Relaxed crystal structures

KTaO3 (Pm-3m), relaxed in LDA:
{"group": "Pm-3m", "cell": {"a": 3.952}, "sites": [["K", "1a", 0, 0, 0], ["Ta", "1b", 0.5, 0.5, 0.5], ["O", "3c", 0, 0.5, 0.5]]}

Cd3Ta2O8 (C2/c), relaxed in r2SCAN:
{"group": "C2/c", "cell": {"a": 9.697, "b": 8.685, "c": 9.349, "beta": 114.06}, "sites": [["Cd", "4e", 0, 0.27, 0.25], ["Cd", "8f", 0.163, 0.4397, 0.9916], ["Ta", "8f", 0.0811, 0.1384, 0.6249], ["O", "8f", 0.0328, 0.0872, 0.1072], ["O", "8f", 0.0608, 0.3459, 0.5497], ["O", "8f", 0.1299, 0.169, 0.8525], ["O", "8f", 0.2146, 0.3984, 0.3349]]}
